Relaxed structures from a DFT study of these cases:
- tricarbonyl(trimethylenemethane)ruthenium adsorbed on a full inhibitor layer of butanethiol (bound by BuSH + OH* → C4H9S* + H2O; 5.6 per nm²) on Cu2O(100) with 5.6 bridging OH per nm² (a model of copper's native oxide)
- the reaction [C4H9S]* + Ru(tmm)(CO)3 → [C4H9S]Ru(tmm)(CO)2* + CO (Ru(tmm)(CO)3 = tricarbonyl(trimethylenemethane)ruthenium) at a full inhibitor layer of butanethiol (bound by BuSH + OH* → C4H9S* + H2O; 5.6 per nm²) on Cu2O(100) with 5.6 bridging OH per nm² (a model of copper's native oxide)
- tricarbonyl(trimethylenemethane)ruthenium adsorbed on a full inhibitor layer of butanethiol (bound by BuSH + OH* → C4H9S* + H2O; 5.6 per nm²), less one molecule per cell, on Cu2O(100) with 5.6 bridging OH per nm² (a model of copper's native oxide)
- the reaction Ru(tmm)(CO)3 → Ru(tmm)(CO)2* + CO (Ru(tmm)(CO)3 = tricarbonyl(trimethylenemethane)ruthenium) at a full inhibitor layer of butanethiol (bound by BuSH + OH* → C4H9S* + H2O; 5.6 per nm²), less one molecule per cell, on Cu2O(100) with 5.6 bridging OH per nm² (a model of copper's native oxide)
- the reaction [C4H9S]* + Ru(tmm)(CO)3 → [C4H9S]Ru(tmm)(CO)2* + CO (Ru(tmm)(CO)3 = tricarbonyl(trimethylenemethane)ruthenium) at a full inhibitor layer of butanethiol (bound by BuSH + OH* → C4H9S* + H2O; 5.6 per nm²), less one molecule per cell, on Cu2O(100) with 5.6 bridging OH per nm² (a model of copper's native oxide)
- the reaction O-H* + Ru(tmm)(CO)3 → O-Ru(CO)3(tmm·H)* (Ru(tmm)(CO)3 = tricarbonyl(trimethylenemethane)ruthenium) at a full inhibitor layer of butanethiol (bound by BuSH + OH* → C4H9S* + H2O; 5.6 per nm²), less one molecule per cell, on Cu2O(100) with 5.6 bridging OH per nm² (a model of copper's native oxide)

They can include metastable forms and reference structures, such as a clean host or a free molecule. Learned potentials proposed many of the starting structures, and made any amorphous part.

A slab (C39Cu64H86O35RuS8), relaxed in r2SCAN+rVV10 with the first 56 atoms held:
233
Lattice="11.9648 0 0 0 11.9648 0 0 0 32.5" pbc="T T F"
H 2.984 0.804 6.008
H 8.967 0.816 6.012
H 5.975 3.802 6.002
H 11.955 3.81 6.005
H 2.991 6.791 6.003
H 8.97 6.787 6
H 5.982 9.79 6.003
H 11.963 9.783 6.015
O 5.976 2.989 6.521
O 11.957 2.994 6.521
O 2.989 5.976 6.522
O 8.971 5.975 6.521
O 5.98 8.975 6.521
O 11.962 8.967 6.53
O 2.984 11.954 6.526
O 8.966 11.963 6.525
Cu 1.565 0.014 7.71
Cu 4.402 0.014 7.711
Cu 7.549 0.019 7.712
Cu 10.384 0.017 7.71
Cu 1.411 3.013 7.706
Cu 4.558 3.011 7.706
Cu 7.394 3.013 7.707
Cu 10.54 3.014 7.707
Cu 1.57 6.001 7.707
Cu 4.406 5.999 7.708
Cu 7.552 5.999 7.706
Cu 10.388 6.001 7.708
Cu 1.416 8.988 7.714
Cu 4.563 8.997 7.707
Cu 7.397 8.995 7.708
Cu 10.542 8.988 7.713
O 5.975 0.001 8.656
O 2.984 2.989 8.651
O 8.967 2.991 8.653
O 5.98 5.982 8.652
O 11.962 5.983 8.652
O 2.992 8.972 8.655
O 8.968 8.971 8.656
O 11.957 11.963 8.655
Cu 2.983 1.487 9.713
Cu 5.978 1.505 9.71
Cu 8.969 1.488 9.714
Cu 11.959 1.503 9.708
Cu 2.985 4.491 9.708
Cu 5.98 4.481 9.716
Cu 8.97 4.493 9.71
Cu 11.96 4.482 9.714
Cu 2.989 7.469 9.715
Cu 5.978 7.486 9.708
Cu 8.969 7.469 9.718
Cu 11.961 7.485 9.71
Cu 2.986 10.476 9.71
Cu 5.977 10.463 9.717
Cu 8.969 10.476 9.71
Cu 11.958 10.46 9.715
O 5.997 2.99 10.793
O 11.962 2.99 10.788
O 2.985 5.977 10.789
O 8.987 5.978 10.794
O 0.007 8.97 10.794
O 5.981 8.97 10.79
O 2.999 11.962 10.792
O 8.976 11.963 10.791
Cu 1.496 2.983 11.846
Cu 4.484 5.969 11.847
Cu 4.496 0.001 11.856
Cu 7.502 0.003 11.885
Cu 4.514 2.986 11.873
Cu 7.492 2.992 11.86
Cu 10.492 2.996 11.885
Cu 1.516 5.989 11.888
Cu 7.504 5.975 11.874
Cu 10.48 5.987 11.862
Cu 1.501 8.972 11.861
Cu 4.507 8.973 11.884
Cu 7.477 8.966 11.852
Cu 10.492 8.969 11.879
Cu 1.521 11.957 11.879
Cu 10.473 11.954 11.852
O 5.99 0.009 12.915
O 2.996 2.98 12.894
O 8.984 3.002 12.921
O 0.007 6.004 12.924
O 5.984 5.963 12.893
O 2.996 8.976 12.918
O 8.975 8.966 12.904
O 0.005 11.945 12.905
Cu 3.167 1.411 13.886
Cu 9.152 1.415 13.887
Cu 0.185 1.54 13.908
Cu 6.176 1.568 13.922
Cu 0.179 4.413 13.883
Cu 6.168 4.399 13.89
Cu 3.157 4.536 13.907
Cu 9.168 4.563 13.927
Cu 3.156 7.388 13.885
Cu 9.154 7.399 13.898
Cu 6.156 7.518 13.903
Cu 0.188 7.56 13.938
Cu 0.181 10.379 13.902
Cu 6.139 10.387 13.884
Cu 3.181 10.536 13.922
Cu 9.162 10.521 13.912
S 3.669 0.014 15.414
S 0.661 2.989 15.393
S 6.664 3.004 15.421
S 3.636 5.972 15.404
S 9.652 6 15.425
S 0.681 8.991 15.44
S 6.618 8.963 15.395
S 9.633 11.963 15.405
H 10.331 2.785 16.15
H 4.322 8.735 16.145
H 7.33 11.764 16.137
H 4.372 2.801 16.182
H 1.343 5.763 16.164
H 7.361 5.789 16.189
H 10.355 8.791 16.21
H 1.383 11.764 16.196
C 8.267 0.05 16.641
C 11.271 3.05 16.641
C 5.26 9.002 16.64
C 2.325 0.078 16.674
C 5.312 3.07 16.671
C 2.284 6.029 16.654
C 8.301 6.059 16.677
C 11.297 9.06 16.695
H 2.249 1.124 16.977
H 8.199 1.089 16.969
H 5.24 4.115 16.979
H 11.2 4.093 16.954
H 2.212 7.072 16.968
H 8.226 7.104 16.986
H 5.183 10.043 16.961
H 11.226 10.106 17.003
H 8.562 10.048 17.439
H 5.632 1.123 17.506
H 11.578 1.097 17.471
H 2.606 4.077 17.481
H 8.618 4.111 17.511
H 5.565 7.044 17.46
H 11.623 7.113 17.529
H 2.656 10.101 17.518
C 11.56 2.136 17.816
C 5.606 2.162 17.85
C 2.58 5.115 17.828
C 5.557 8.082 17.809
C 8.537 11.081 17.804
C 8.6 5.151 17.854
C 11.594 8.152 17.874
C 2.642 11.144 17.853
H 0.595 2.356 18.212
H 6.604 2.391 18.245
H 3.577 5.343 18.223
H 9.603 5.374 18.239
H 6.563 8.295 18.19
H 9.528 11.294 18.221
H 3.651 11.37 18.22
H 0.626 8.383 18.271
H 9.53 2.098 18.522
H 0.553 5.041 18.542
H 6.495 11.025 18.471
H 3.58 2.087 18.562
H 6.581 5.086 18.588
H 3.541 8.034 18.553
H 9.564 8.082 18.579
H 0.638 11.079 18.632
C 10.529 2.301 18.926
C 1.549 5.27 18.942
C 4.545 8.251 18.937
C 7.485 11.222 18.899
C 4.574 2.32 18.961
C 7.58 5.315 18.976
C 10.559 8.301 18.984
C 1.646 11.313 18.995
H 7.462 0.297 19.244
H 4.528 9.303 19.243
H 1.621 0.402 19.295
H 10.513 3.347 19.251
H 4.536 3.371 19.267
H 1.513 6.32 19.252
H 7.549 6.367 19.281
H 10.526 9.347 19.309
H 10.787 0.348 19.827
H 7.745 9.252 19.784
H 4.89 0.392 19.911
H 1.86 3.336 19.883
H 7.884 3.386 19.934
H 4.848 6.318 19.884
H 10.856 6.35 19.894
H 1.966 9.386 19.947
C 10.783 1.4 20.125
C 7.722 10.303 20.086
C 4.858 1.451 20.179
C 1.828 4.394 20.155
C 7.868 4.447 20.194
C 4.833 7.378 20.15
C 10.826 7.403 20.185
C 1.972 10.448 20.205
H 11.754 1.616 20.582
H 5.82 1.705 20.629
H 2.791 4.645 20.608
H 8.839 4.694 20.631
H 5.804 7.619 20.59
H 11.789 7.639 20.648
H 8.676 10.524 20.572
H 2.964 10.684 20.599
H 6.934 10.414 20.836
H 10.012 1.531 20.888
H 4.088 1.578 20.944
H 1.057 4.52 20.919
H 4.074 7.517 20.925
H 10.047 7.513 20.944
H 7.11 4.589 20.968
H 1.251 10.601 21.01
H 11.029 11.355 21.895
H 11.013 9.522 22.036
O 7.733 0.879 22.493
C 10.929 10.483 22.529
O 7.708 8.219 22.824
C 8.261 0.033 23.054
C 8.242 9.131 23.264
H 11.116 0.786 23.912
C 11.299 10.59 23.906
Ru 9.22 10.617 23.966
H 11.072 8.462 24.263
C 11.009 11.853 24.509
C 10.984 9.447 24.706
H 11.155 0.005 25.576
C 8.303 10.757 25.64
H 11.129 9.503 25.777
O 7.791 10.843 26.659

A slab (C39Cu64H86O35RuS8), relaxed in r2SCAN+rVV10 with the first 56 atoms held:
233
Lattice="11.9648 0 0 0 11.9648 0 0 0 32.5" pbc="T T F"
H 2.984 0.804 6.008
H 8.967 0.816 6.012
H 5.975 3.802 6.002
H 11.955 3.81 6.005
H 2.991 6.791 6.003
H 8.97 6.787 6
H 5.982 9.79 6.003
H 11.963 9.783 6.015
O 5.976 2.989 6.521
O 11.957 2.994 6.521
O 2.989 5.976 6.522
O 8.971 5.975 6.521
O 5.98 8.975 6.521
O 11.962 8.967 6.53
O 2.984 11.954 6.526
O 8.966 11.963 6.525
Cu 1.565 0.014 7.71
Cu 4.402 0.014 7.711
Cu 7.549 0.019 7.712
Cu 10.384 0.017 7.71
Cu 1.411 3.013 7.706
Cu 4.558 3.011 7.706
Cu 7.394 3.013 7.707
Cu 10.54 3.014 7.707
Cu 1.57 6.001 7.707
Cu 4.406 5.999 7.708
Cu 7.552 5.999 7.706
Cu 10.388 6.001 7.708
Cu 1.416 8.988 7.714
Cu 4.563 8.997 7.707
Cu 7.397 8.995 7.708
Cu 10.542 8.988 7.713
O 5.975 0.001 8.656
O 2.984 2.989 8.651
O 8.967 2.991 8.653
O 5.98 5.982 8.652
O 11.962 5.983 8.652
O 2.992 8.972 8.655
O 8.968 8.971 8.656
O 11.957 11.963 8.655
Cu 2.983 1.487 9.713
Cu 5.978 1.505 9.71
Cu 8.969 1.488 9.714
Cu 11.959 1.503 9.708
Cu 2.985 4.491 9.708
Cu 5.98 4.481 9.716
Cu 8.97 4.493 9.71
Cu 11.96 4.482 9.714
Cu 2.989 7.469 9.715
Cu 5.978 7.486 9.708
Cu 8.969 7.469 9.718
Cu 11.961 7.485 9.71
Cu 2.986 10.476 9.71
Cu 5.977 10.463 9.717
Cu 8.969 10.476 9.71
Cu 11.958 10.46 9.715
O 0.006 2.99 10.789
O 5.986 2.991 10.792
O 3.003 5.977 10.79
O 8.974 5.978 10.793
O 0.005 8.97 10.793
O 5.985 8.97 10.791
O 2.976 11.963 10.791
O 8.994 11.963 10.792
Cu 4.477 11.958 11.845
Cu 1.512 0.009 11.896
Cu 10.485 0.001 11.865
Cu 1.499 2.99 11.858
Cu 4.508 2.995 11.88
Cu 7.485 2.983 11.85
Cu 10.495 2.992 11.879
Cu 1.523 5.982 11.873
Cu 4.498 5.983 11.857
Cu 7.502 5.991 11.887
Cu 10.473 5.976 11.852
Cu 1.501 8.97 11.856
Cu 4.51 8.979 11.882
Cu 7.482 8.975 11.855
Cu 10.493 8.98 11.88
Cu 7.505 11.963 11.864
O 0.007 0.016 12.936
O 2.996 2.993 12.911
O 8.981 2.986 12.906
O 0.008 5.978 12.9
O 5.99 6 12.918
O 2.996 8.983 12.911
O 8.979 8.985 12.908
O 5.984 11.955 12.881
Cu 3.155 1.416 13.894
Cu 9.17 1.417 13.895
Cu 6.167 1.539 13.897
Cu 0.174 1.582 13.94
Cu 0.184 4.413 13.898
Cu 6.163 4.409 13.877
Cu 9.142 4.549 13.91
Cu 3.187 4.55 13.917
Cu 3.182 7.407 13.89
Cu 9.15 7.407 13.884
Cu 0.192 7.53 13.913
Cu 6.15 7.567 13.921
Cu 0.186 10.393 13.9
Cu 6.155 10.396 13.886
Cu 3.146 10.544 13.923
Cu 9.177 10.537 13.921
S 3.629 0.012 15.425
S 9.67 0.009 15.415
S 0.664 3.021 15.437
S 6.653 2.982 15.383
S 3.687 5.994 15.402
S 9.614 5.991 15.406
S 0.674 8.967 15.409
S 6.639 9.003 15.42
H 7.309 5.808 16.135
H 4.365 2.771 16.159
H 10.331 2.847 16.192
H 1.407 5.787 16.202
H 4.344 8.812 16.183
H 10.347 8.761 16.17
H 1.333 11.791 16.185
H 7.381 11.769 16.185
C 5.31 3.035 16.642
C 8.246 6.06 16.638
C 2.276 0.084 16.675
C 8.324 0.067 16.671
C 11.273 3.105 16.684
C 2.355 6.056 16.674
C 11.289 9.015 16.662
C 5.286 9.077 16.67
H 2.213 1.128 16.989
H 8.257 1.11 16.987
H 5.242 4.077 16.959
H 11.212 4.152 16.99
H 2.289 7.1 16.985
H 8.183 7.103 16.954
H 5.218 10.123 16.976
H 11.224 10.055 16.989
H 5.613 1.078 17.465
H 11.57 1.156 17.526
H 2.672 4.106 17.507
H 8.526 4.102 17.465
H 5.593 7.13 17.51
H 11.591 7.05 17.466
H 2.582 10.094 17.499
H 8.633 10.076 17.494
C 5.617 2.118 17.81
C 2.674 5.147 17.846
C 8.51 5.14 17.814
C 11.58 8.086 17.824
C 2.561 11.132 17.849
C 8.623 11.115 17.842
C 11.55 2.197 17.867
C 5.58 8.171 17.85
H 6.63 2.325 18.175
H 3.688 5.362 18.206
H 9.505 5.351 18.226
H 0.618 8.296 18.215
H 6.584 8.39 18.235
H 9.628 11.331 18.225
H 3.559 11.351 18.248
H 0.582 2.417 18.27
H 6.471 5.11 18.492
H 9.557 8.031 18.549
H 3.613 2.083 18.592
H 9.515 2.155 18.561
H 0.672 5.112 18.632
H 3.559 8.127 18.581
H 0.53 11.084 18.554
H 6.605 11.064 18.578
C 7.464 5.311 18.91
C 10.558 8.241 18.946
C 4.626 2.297 18.954
C 10.509 2.367 18.969
C 1.685 5.329 18.992
C 4.56 8.345 18.971
C 1.528 11.287 18.961
C 7.607 11.283 18.966
H 7.448 6.36 19.227
H 1.512 0.366 19.294
H 7.586 0.369 19.273
H 4.621 3.349 19.258
H 10.487 3.416 19.286
H 1.677 6.383 19.293
H 10.54 9.287 19.269
H 4.54 9.396 19.277
H 7.715 3.366 19.845
H 4.918 0.363 19.902
H 10.773 0.424 19.907
H 10.846 6.289 19.861
H 4.849 6.411 19.919
H 1.803 9.329 19.862
H 7.904 9.348 19.911
H 1.958 3.398 19.957
C 7.702 4.423 20.123
C 10.832 7.344 20.145
C 4.933 1.424 20.163
C 10.766 1.482 20.18
C 1.994 4.462 20.205
C 4.837 7.471 20.187
C 1.786 10.381 20.157
C 7.889 10.407 20.179
H 5.924 1.649 20.566
H 11.737 1.708 20.627
H 2.991 4.675 20.6
H 8.66 4.651 20.592
H 11.801 7.574 20.596
H 5.808 7.708 20.628
H 2.748 10.61 20.623
H 8.862 10.647 20.618
H 10.001 1.626 20.948
H 6.919 4.561 20.873
H 10.067 7.467 20.916
H 1.014 10.504 20.919
H 4.203 1.581 20.959
H 1.275 4.645 21.005
H 4.076 7.612 20.958
H 7.13 10.546 20.952
O 10.687 4.393 22.109
O 1.957 1.072 22.163
C 11.406 3.871 22.831
C 1.448 1.818 22.866
Ru 0.591 3.01 24.089
C 1.954 4.353 24.06
O 2.77 5.155 24.072
H 11.317 0.513 24.711
H 10.029 1.823 24.687
C 11.057 1.549 24.89
H 1.517 0.933 25.82
H 10.464 4.001 25.763
C 11.784 2.283 25.879
C 11.482 3.679 25.94
C 1.209 1.96 25.972
H 1.84 2.556 26.619
H 0.112 4.313 26.586

A slab (C39Cu64H86O35RuS8), relaxed in r2SCAN+rVV10 with the first 56 atoms held:
233
Lattice="11.9648 0 0 0 11.9648 0 0 0 32.5" pbc="T T F"
H 2.984 0.804 6.008
H 8.967 0.816 6.012
H 5.975 3.802 6.002
H 11.955 3.81 6.005
H 2.991 6.791 6.003
H 8.97 6.787 6
H 5.982 9.79 6.003
H 11.963 9.783 6.015
O 5.976 2.989 6.521
O 11.957 2.994 6.521
O 2.989 5.976 6.522
O 8.971 5.975 6.521
O 5.98 8.975 6.521
O 11.962 8.967 6.53
O 2.984 11.954 6.526
O 8.966 11.963 6.525
Cu 1.565 0.014 7.71
Cu 4.402 0.014 7.711
Cu 7.549 0.019 7.712
Cu 10.384 0.017 7.71
Cu 1.411 3.013 7.706
Cu 4.558 3.011 7.706
Cu 7.394 3.013 7.707
Cu 10.54 3.014 7.707
Cu 1.57 6.001 7.707
Cu 4.406 5.999 7.708
Cu 7.552 5.999 7.706
Cu 10.388 6.001 7.708
Cu 1.416 8.988 7.714
Cu 4.563 8.997 7.707
Cu 7.397 8.995 7.708
Cu 10.542 8.988 7.713
O 5.975 0.001 8.656
O 2.984 2.989 8.651
O 8.967 2.991 8.653
O 5.98 5.982 8.652
O 11.962 5.983 8.652
O 2.992 8.972 8.655
O 8.968 8.971 8.656
O 11.957 11.963 8.655
Cu 2.983 1.487 9.713
Cu 5.978 1.505 9.71
Cu 8.969 1.488 9.714
Cu 11.959 1.503 9.708
Cu 2.985 4.491 9.708
Cu 5.98 4.481 9.716
Cu 8.97 4.493 9.71
Cu 11.96 4.482 9.714
Cu 2.989 7.469 9.715
Cu 5.978 7.486 9.708
Cu 8.969 7.469 9.718
Cu 11.961 7.485 9.71
Cu 2.986 10.476 9.71
Cu 5.977 10.463 9.717
Cu 8.969 10.476 9.71
Cu 11.958 10.46 9.715
O 5.998 2.99 10.793
O 11.954 2.99 10.788
O 2.984 5.977 10.789
O 8.987 5.978 10.794
O 0.012 8.97 10.794
O 5.975 8.97 10.79
O 2.998 11.962 10.792
O 8.973 11.962 10.791
Cu 1.488 2.979 11.846
Cu 4.484 5.966 11.846
Cu 7.474 8.96 11.849
Cu 4.494 0 11.858
Cu 7.498 0.001 11.883
Cu 4.511 2.982 11.867
Cu 7.491 2.99 11.862
Cu 10.486 2.994 11.888
Cu 1.512 5.983 11.886
Cu 7.503 5.971 11.872
Cu 10.479 5.982 11.865
Cu 1.506 8.972 11.863
Cu 4.504 8.974 11.887
Cu 10.493 8.963 11.872
Cu 1.518 11.958 11.876
Cu 10.471 11.953 11.851
O 5.988 0.006 12.917
O 2.991 2.97 12.887
O 8.981 2.998 12.928
O 0.006 5.99 12.927
O 5.984 5.958 12.893
O 2.997 8.98 12.926
O 8.975 8.952 12.895
O 0.004 11.95 12.902
Cu 3.169 1.412 13.893
Cu 9.155 1.409 13.889
Cu 0.167 1.542 13.915
Cu 6.179 1.561 13.928
Cu 0.164 4.403 13.894
Cu 6.173 4.397 13.894
Cu 3.17 4.518 13.904
Cu 9.157 4.559 13.936
Cu 3.164 7.388 13.884
Cu 9.15 7.392 13.9
Cu 0.2 7.546 13.936
Cu 6.149 7.515 13.904
Cu 0.187 10.385 13.899
Cu 6.141 10.384 13.885
Cu 3.174 10.542 13.931
Cu 9.164 10.503 13.907
S 3.661 0.019 15.425
S 0.634 2.983 15.412
S 6.677 3 15.421
S 3.65 5.961 15.392
S 9.638 5.999 15.434
S 0.691 8.989 15.427
S 6.608 8.959 15.398
S 9.634 11.946 15.398
H 4.307 8.739 16.136
H 7.333 11.738 16.133
H 4.39 2.799 16.199
H 10.3 2.773 16.157
H 1.359 5.745 16.156
H 7.345 5.789 16.195
H 10.369 8.781 16.204
H 1.372 11.777 16.201
C 8.27 0.029 16.635
C 2.301 6.011 16.645
C 5.243 9.007 16.635
C 2.314 0.09 16.682
C 11.237 3.038 16.653
C 5.334 3.068 16.681
C 8.283 6.067 16.683
C 11.312 9.049 16.687
H 5.164 10.049 16.95
H 2.239 1.137 16.982
H 8.199 1.068 16.961
H 5.266 4.113 16.989
H 11.163 4.081 16.968
H 2.229 7.052 16.964
H 8.204 7.114 16.981
H 11.241 10.092 17.003
H 8.576 10.03 17.442
H 5.66 1.121 17.515
H 11.55 1.084 17.481
H 2.624 4.055 17.463
H 8.595 4.127 17.539
H 5.547 7.053 17.466
H 11.661 7.097 17.498
H 2.637 10.114 17.532
C 11.523 2.123 17.829
C 2.599 5.092 17.815
C 5.53 8.093 17.811
C 8.543 11.064 17.802
C 5.636 2.161 17.858
C 8.582 5.171 17.87
C 11.619 8.132 17.855
C 2.625 11.158 17.864
H 0.553 2.348 18.232
H 6.637 2.39 18.247
H 3.596 5.318 18.21
H 9.587 5.394 18.248
H 6.53 8.312 18.204
H 9.533 11.286 18.221
H 3.632 11.384 18.235
H 0.648 8.37 18.253
H 9.488 2.066 18.522
H 0.573 5.015 18.526
H 3.504 8.047 18.528
H 6.501 10.987 18.465
H 3.616 2.085 18.584
H 6.565 5.126 18.612
H 9.594 8.008 18.569
H 0.617 11.097 18.635
C 10.482 2.279 18.933
C 1.568 5.243 18.928
C 4.503 8.262 18.925
C 7.487 11.206 18.892
C 4.612 2.318 18.977
C 7.567 5.353 18.994
C 10.585 8.251 18.97
C 1.623 11.334 19.001
H 7.446 0.286 19.219
H 1.532 6.293 19.24
H 4.483 9.313 19.233
H 1.596 0.425 19.293
H 10.455 3.325 19.255
H 4.576 3.369 19.284
H 7.543 6.408 19.29
H 10.527 9.295 19.299
H 10.762 0.33 19.848
H 7.793 9.258 19.809
H 4.926 0.387 19.924
H 1.876 3.308 19.869
H 4.786 6.327 19.874
H 10.944 6.302 19.86
H 7.867 3.432 19.965
H 1.93 9.415 19.974
C 10.737 1.384 20.138
C 1.844 4.366 20.141
C 4.774 7.386 20.141
C 7.736 10.312 20.096
C 4.9 1.446 20.192
C 7.856 4.495 20.218
C 10.888 7.351 20.161
C 1.942 10.48 20.221
H 11.697 1.617 20.607
H 5.866 1.695 20.638
H 2.806 4.616 20.596
H 8.83 4.742 20.649
H 5.742 7.621 20.588
H 11.849 7.61 20.616
H 8.677 10.568 20.589
H 2.934 10.715 20.615
H 6.937 10.412 20.836
H 9.954 1.506 20.891
H 1.071 4.492 20.904
H 10.114 7.432 20.928
H 4.009 7.528 20.908
H 4.136 1.577 20.963
H 7.103 4.648 20.994
H 1.219 10.647 21.022
H 10.945 9.615 21.67
H 10.787 11.383 22.148
O 7.8 7.673 22.333
C 10.827 10.347 22.459
C 8.328 8.486 22.944
O 7.44 0.199 23.314
H 11.321 7.903 23.4
C 8.097 11.265 23.58
C 11.322 10.04 23.765
Ru 9.265 9.8 23.968
C 11.194 8.67 24.154
H 10.952 0.079 24.509
C 10.985 10.994 24.774
H 11.444 8.39 25.17
C 8.513 9.316 25.659
H 11.225 10.771 25.806
O 8.104 9.032 26.689

A slab (C35Cu64H78O36RuS7), relaxed in r2SCAN+rVV10 with the first 56 atoms held:
221
Lattice="11.9648 0 0 0 11.9648 0 0 0 32.5" pbc="T T F"
H 2.984 0.804 6.008
H 8.967 0.816 6.012
H 5.975 3.802 6.002
H 11.955 3.81 6.005
H 2.991 6.791 6.003
H 8.97 6.787 6
H 5.982 9.79 6.003
H 11.963 9.783 6.015
O 5.976 2.989 6.521
O 11.957 2.994 6.521
O 2.989 5.976 6.522
O 8.971 5.975 6.521
O 5.98 8.975 6.521
O 11.962 8.967 6.53
O 2.984 11.954 6.526
O 8.966 11.963 6.525
Cu 1.565 0.014 7.71
Cu 4.402 0.014 7.711
Cu 7.549 0.019 7.711
Cu 10.384 0.017 7.71
Cu 1.411 3.013 7.706
Cu 4.558 3.011 7.706
Cu 7.394 3.013 7.707
Cu 10.54 3.014 7.707
Cu 1.57 6.001 7.707
Cu 4.406 5.999 7.708
Cu 7.552 5.999 7.706
Cu 10.388 6.001 7.708
Cu 1.416 8.988 7.714
Cu 4.563 8.997 7.707
Cu 7.397 8.995 7.708
Cu 10.542 8.988 7.713
O 5.975 0.001 8.656
O 2.984 2.989 8.651
O 8.967 2.991 8.653
O 5.98 5.982 8.652
O 11.962 5.983 8.652
O 2.992 8.972 8.655
O 8.968 8.971 8.656
O 11.957 11.963 8.655
Cu 2.983 1.487 9.713
Cu 5.978 1.505 9.71
Cu 8.969 1.488 9.714
Cu 11.959 1.503 9.708
Cu 2.985 4.491 9.708
Cu 5.98 4.481 9.716
Cu 8.97 4.493 9.71
Cu 11.96 4.482 9.714
Cu 2.989 7.469 9.715
Cu 5.978 7.486 9.708
Cu 8.969 7.469 9.718
Cu 11.961 7.485 9.71
Cu 2.986 10.476 9.71
Cu 5.977 10.463 9.717
Cu 8.969 10.476 9.71
Cu 11.958 10.46 9.715
O 0.01 2.99 10.784
O 5.923 2.991 10.782
O 3.042 5.978 10.793
O 8.973 5.979 10.789
O 0.034 8.97 10.797
O 5.961 8.97 10.796
O 2.977 11.961 10.796
O 8.984 11.962 10.791
Cu 7.428 2.977 11.825
Cu 10.478 2.97 11.841
Cu 10.493 5.975 11.816
Cu 7.467 8.993 11.848
Cu 1.51 0.002 11.9
Cu 7.499 0.005 11.87
Cu 1.485 2.972 11.871
Cu 4.451 2.976 11.88
Cu 1.557 5.973 11.867
Cu 4.525 5.969 11.881
Cu 7.509 5.983 11.894
Cu 1.521 8.968 11.879
Cu 4.506 8.975 11.92
Cu 10.506 9.006 11.867
Cu 4.468 11.963 11.869
Cu 10.474 11.962 11.864
O 8.945 2.949 12.84
O 5.983 0.008 12.899
O 11.96 0.007 12.934
O 2.96 2.957 12.946
O 0.027 5.956 12.867
O 8.98 9.052 12.879
O 6.017 5.978 12.952
O 2.999 8.979 12.966
Cu 9.193 4.512 13.8
Cu 9.165 7.463 13.828
Cu 9.104 1.407 13.859
Cu 0.149 1.564 13.946
Cu 6.049 1.569 13.866
Cu 0.155 4.395 13.88
Cu 6.046 4.38 13.87
Cu 3.179 4.528 13.93
Cu 3.202 7.388 13.924
Cu 0.147 7.511 13.884
Cu 6.107 7.589 13.905
Cu 0.185 10.393 13.899
Cu 6.138 10.411 13.904
Cu 9.047 10.599 13.925
Cu 3.128 1.393 13.954
Cu 3.152 10.551 13.97
O 6.163 2.968 15.073
S 9.552 5.973 15.295
S 0.614 3.014 15.437
S 3.697 5.953 15.427
S 0.594 8.938 15.395
S 6.618 9.004 15.426
S 3.596 0.007 15.506
S 9.495 0.06 15.45
H 5.362 2.957 15.615
H 7.177 5.967 15.764
H 10.234 8.821 16.077
H 7.164 11.875 16.14
H 10.273 2.867 16.161
H 1.421 5.774 16.247
H 4.331 8.864 16.225
H 1.27 11.853 16.185
C 8.075 5.923 16.388
C 8.093 0.187 16.645
H 8.031 3.798 16.64
C 11.174 8.995 16.607
C 2.21 0.039 16.722
C 11.21 3.106 16.667
C 2.385 5.981 16.719
C 5.289 9.084 16.702
H 8.022 1.241 16.928
H 11.161 4.152 16.984
H 8.105 6.842 16.977
H 11.151 10.017 16.993
H 5.262 10.122 17.039
H 2.206 1.052 17.129
H 2.359 7.005 17.102
C 8.054 4.695 17.27
H 11.334 6.973 17.292
H 2.668 3.969 17.407
H 2.297 9.969 17.398
H 11.462 1.145 17.49
H 5.501 7.102 17.478
H 8.35 10.216 17.518
H 5.935 4.799 17.552
C 11.376 7.982 17.717
C 11.458 2.181 17.843
C 2.698 4.984 17.82
C 5.57 8.13 17.848
C 2.391 10.974 17.822
C 8.369 11.263 17.844
H 8.967 4.649 17.872
H 0.411 8.1 18.149
C 6.832 4.712 18.177
H 3.72 5.148 18.181
H 6.601 8.269 18.199
H 3.403 11.05 18.233
H 9.385 11.456 18.21
H 0.488 2.377 18.261
H 6.661 2.572 18.44
H 9.328 8.108 18.357
H 9.416 2.147 18.513
H 0.361 11.085 18.533
H 0.703 4.938 18.633
H 6.36 11.303 18.63
H 3.578 8.233 18.656
H 6.861 5.609 18.804
C 10.325 8.13 18.812
C 10.406 2.352 18.934
C 1.374 11.17 18.943
C 1.727 5.102 18.99
C 4.609 8.328 19.016
C 7.383 11.47 18.989
O 4.215 1.345 19.067
C 6.728 3.475 19.051
H 1.453 0.232 19.323
H 7.421 0.551 19.316
H 10.387 3.402 19.254
H 10.422 9.119 19.275
H 1.752 6.128 19.376
H 10.301 6.054 19.429
H 4.703 9.355 19.39
H 7.603 3.38 19.701
H 5.837 3.511 19.679
H 2.012 3.092 19.757
H 4.736 6.315 19.818
H 1.423 9.156 19.76
H 10.67 0.407 19.864
C 10.429 7.045 19.875
H 7.621 9.504 19.88
C 10.65 1.463 20.145
C 2.047 4.125 20.114
C 1.546 10.189 20.094
C 4.279 1.206 20.201
C 4.846 7.348 20.158
C 7.678 10.556 20.171
H 11.408 7.062 20.361
H 3.053 4.299 20.506
H 2.543 10.271 20.531
H 11.608 1.694 20.616
H 9.667 7.165 20.648
H 5.855 7.458 20.565
H 8.685 10.735 20.558
H 9.871 1.592 20.9
H 1.343 4.216 20.944
H 0.816 10.373 20.887
H 4.141 7.512 20.975
H 6.972 10.715 20.987
H 6.992 2.007 21.534
H 5.253 3.737 21.777
Ru 4.375 1.026 22.107
C 4.525 11.091 22.211
O 4.643 9.958 22.335
C 2.487 1.111 22.395
C 6.555 1.485 22.376
O 1.362 1.179 22.594
C 4.841 3.169 22.601
H 7.131 0.661 22.779
C 5.669 2.197 23.243
H 4.067 3.659 23.178
C 5.008 1.395 24.225
H 5.545 0.566 24.669
H 4.24 1.849 24.839
